Relaxed structures: F-43m BP(110) on I-42d CuInTe2(110)

4 cells of BP(110) on 1 of CuInTe2(110), with [1-1-1] along [1-11]; the film is strained by −3.0% and −3.1% in the plane and +1.1% along its normal. The learned potential PET-MAD placed the film on the substrate, for up to three pairs of terminations. DFT then relaxed up to 6 Å on each side of the interface, with the rest of the substrate held and the rest of the film rigid, and the same atoms of each slab alone.

The interface (56 B, 11 Cu, 11 In, 56 P and 22 Te atoms), relaxed in r2SCAN+rVV10:
156
Lattice="7.5997 0 0 -2.5272 7.1672 0 0 0 60.48" pbc="T T F"
Te 2.294 6.181 7.589
Te -0.016 2.795 7.699
In 7.072 0.182 8.522
Cu 2.158 3.858 8.509
Te 3.759 2.514 9.917
Cu 1.48 7.069 9.853
In -1.269 3.646 10.047
Te -1.065 6.421 10.217
Te 2.629 6.36 12.068
In 2.54 3.551 12.223
Cu -2.525 7.165 12.204
Te -0.084 2.565 12.371
Te -1.348 6.149 14.266
In 3.8 0 14.416
Cu -1.264 3.584 14.416
Te 3.889 2.81 14.567
Te 0.089 2.81 16.461
In 0 0 16.611
Cu 2.536 3.584 16.611
Te 2.452 6.149 16.762
Te 3.715 2.565 18.656
Cu 3.8 0 18.807
In -1.264 3.584 18.807
Te -1.174 6.394 18.957
Te 2.625 6.394 20.852
Cu 0 0 21.002
In 2.536 3.584 21.002
Te -0.084 2.565 21.152
Te -1.348 6.149 23.047
In 3.8 0 23.197
Cu -1.264 3.584 23.197
Te 3.889 2.81 23.347
Te 0.147 2.773 25.141
In 4.934 7.166 25.285
Cu 2.568 3.66 25.402
Te 2.327 6.206 25.652
In 6.171 3.433 27.321
Te -1.361 6.237 27.54
Te 3.539 2.583 27.573
Cu 3.547 0.029 27.724
Te 0.241 2.543 29.371
Cu 0.192 0.121 29.553
Te 1.492 5.907 29.95
In 4.302 3.594 30.101
P 4.752 1.39 31.649
B 0.34 3.133 31.621
B 5.388 4.904 31.637
P 4.693 6.659 31.563
P 2.254 3.116 31.682
P -0.287 4.907 31.678
B 2.765 6.722 31.69
B 2.938 1.436 32.061
B 0.227 0.377 33.234
P -0.332 2.207 33.227
P 2.131 0.354 33.33
B 5.361 2.223 33.318
B 2.865 4.021 33.327
P 4.789 4.031 33.299
B 0.29 5.753 33.321
P 2.194 5.815 33.305
B 2.81 1.301 34.928
P 4.727 1.321 34.914
B 0.295 3.08 34.882
P 2.209 3.115 34.915
P -0.334 4.88 34.927
B 5.362 4.901 34.925
B 2.814 6.681 34.927
P 4.718 6.701 34.899
B 0.278 0.404 36.524
P 2.188 0.414 36.537
P -0.336 2.209 36.517
B 5.349 2.199 36.532
B 2.816 3.988 36.539
P 4.726 4.006 36.531
B 0.289 5.776 36.534
P 2.195 5.795 36.536
B 2.814 1.299 38.147
P 4.726 1.315 38.147
B 0.282 3.091 38.147
P 2.194 3.107 38.147
P -0.337 4.899 38.147
B 5.35 4.883 38.147
B 2.818 6.674 38.147
P 4.731 6.691 38.147
B 0.28 0.403 39.766
P 2.192 0.42 39.765
P -0.339 2.211 39.765
B 5.348 2.195 39.766
B 2.816 3.987 39.766
P 4.728 4.003 39.765
B 0.284 5.779 39.766
P 2.197 5.795 39.765
B 2.814 1.299 41.384
P 4.726 1.315 41.384
B 0.282 3.091 41.384
P 2.194 3.107 41.384
P -0.337 4.899 41.384
B 5.35 4.883 41.384
B 2.818 6.674 41.384
P 4.731 6.691 41.384
B 0.28 0.403 43.002
P 2.192 0.42 43.002
P -0.339 2.211 43.002
B 5.348 2.195 43.002
B 2.816 3.987 43.002
P 4.728 4.003 43.002
B 0.284 5.779 43.002
P 2.197 5.795 43.002
B 2.814 1.299 44.621
P 4.726 1.315 44.62
B 0.282 3.091 44.621
P 2.194 3.107 44.62
P -0.337 4.899 44.62
B 5.35 4.883 44.621
B 2.818 6.674 44.621
P 4.731 6.691 44.62
B 0.28 0.403 46.239
P 2.192 0.42 46.239
P -0.339 2.211 46.239
B 5.348 2.195 46.239
B 2.816 3.987 46.239
P 4.728 4.003 46.239
B 0.284 5.779 46.239
P 2.197 5.795 46.239
B 2.814 1.299 47.857
P 4.726 1.315 47.857
B 0.282 3.091 47.857
P 2.194 3.107 47.857
P -0.337 4.899 47.857
B 5.35 4.883 47.857
B 2.818 6.674 47.857
P 4.731 6.691 47.857
B 0.28 0.402 49.46
P 2.193 0.423 49.483
P -0.338 2.214 49.483
B 5.348 2.194 49.46
B 2.816 3.986 49.46
P 4.73 4.006 49.483
B 0.284 5.777 49.46
P 2.198 5.798 49.483
B 2.811 1.299 51.126
P 4.716 1.308 51.088
B 0.279 3.091 51.126
P 2.184 3.099 51.088
P -0.347 4.891 51.088
B 5.347 4.883 51.126
B 2.815 6.675 51.126
P 4.721 6.683 51.088
B 0.428 0.621 52.396
B 5.496 2.413 52.396
B 2.964 4.205 52.396
B 0.432 5.997 52.396
P 2.24 0.497 52.905
P -0.291 2.289 52.905
P 4.777 4.08 52.905
P 2.245 5.872 52.905

The strained slab of F-43m BP(110) alone (56 B and 56 P atoms), relaxed in r2SCAN+rVV10:
112
Lattice="7.5997 0 0 -2.5272 7.1672 0 0 0 34.56" pbc="T T F"
P 4.707 1.408 6.552
P 2.175 3.2 6.552
P -0.356 4.991 6.552
P 4.711 6.783 6.553
B 2.891 1.527 7.068
B 0.36 3.318 7.068
B 5.428 5.11 7.069
B 2.895 6.902 7.068
B 0.197 0.404 8.356
P 2.103 0.413 8.377
P -0.429 2.204 8.376
B 5.264 2.195 8.355
B 2.732 3.987 8.355
P 4.639 3.996 8.377
B 0.201 5.779 8.355
P 2.107 5.788 8.377
B 2.729 1.299 10.013
P 4.64 1.314 9.985
B 0.198 3.09 10.013
P 2.109 3.107 9.985
P -0.423 4.897 9.984
B 5.266 4.881 10.013
B 2.734 6.674 10.014
P 4.645 6.689 9.985
B 0.194 0.399 11.613
P 2.104 0.413 11.619
P -0.428 2.205 11.619
B 5.261 2.19 11.613
B 2.729 3.983 11.613
P 4.639 3.997 11.619
B 0.197 5.774 11.612
P 2.107 5.789 11.619
B 2.727 1.293 13.232
P 4.64 1.31 13.231
B 0.195 3.085 13.232
P 2.108 3.102 13.231
P -0.424 4.894 13.231
B 5.263 4.877 13.232
B 2.732 6.669 13.232
P 4.644 6.685 13.231
P 2.106 0.414 14.85
P -0.426 2.206 14.85
P 4.642 3.998 14.85
P 2.11 5.789 14.85
B 0.193 0.398 14.85
B 5.261 2.189 14.85
B 2.729 3.981 14.85
B 0.198 5.773 14.85
B 2.727 1.293 16.468
P 4.64 1.31 16.468
B 0.195 3.085 16.468
P 2.108 3.102 16.468
P -0.424 4.894 16.468
B 5.263 4.877 16.468
B 2.732 6.669 16.468
P 4.644 6.685 16.468
B 0.193 0.398 18.087
P 2.106 0.414 18.086
P -0.426 2.206 18.086
B 5.261 2.189 18.087
B 2.729 3.981 18.087
P 4.642 3.998 18.086
B 0.198 5.773 18.087
P 2.11 5.789 18.086
B 2.727 1.293 19.705
P 4.64 1.31 19.705
B 0.195 3.085 19.705
P 2.108 3.102 19.705
P -0.424 4.894 19.705
B 5.263 4.877 19.705
B 2.732 6.669 19.705
P 4.644 6.685 19.705
B 0.193 0.398 21.323
P 2.106 0.414 21.323
P -0.426 2.206 21.323
B 5.261 2.189 21.323
B 2.729 3.981 21.323
P 4.642 3.998 21.323
B 0.198 5.773 21.323
P 2.11 5.789 21.323
B 2.727 1.293 22.942
P 4.64 1.31 22.941
B 0.195 3.085 22.942
P 2.108 3.102 22.941
P -0.424 4.894 22.941
B 5.263 4.877 22.942
B 2.732 6.669 22.942
P 4.644 6.685 22.941
B 0.193 0.397 24.545
B 5.261 2.188 24.545
B 2.729 3.98 24.545
B 0.198 5.772 24.545
P 2.107 0.417 24.568
P -0.425 2.209 24.568
P 4.643 4.001 24.568
P 2.112 5.792 24.568
B 2.724 1.294 26.21
P 4.629 1.302 26.172
B 0.192 3.085 26.21
P 2.098 3.094 26.172
P -0.434 4.886 26.172
B 5.26 4.877 26.21
B 2.729 6.669 26.21
P 4.634 6.678 26.172
B 0.341 0.616 27.481
B 5.409 2.408 27.481
B 2.878 4.199 27.481
B 0.346 5.991 27.481
P 2.154 0.491 27.989
P -0.378 2.283 27.989
P 4.69 4.075 27.989
P 2.159 5.867 27.989
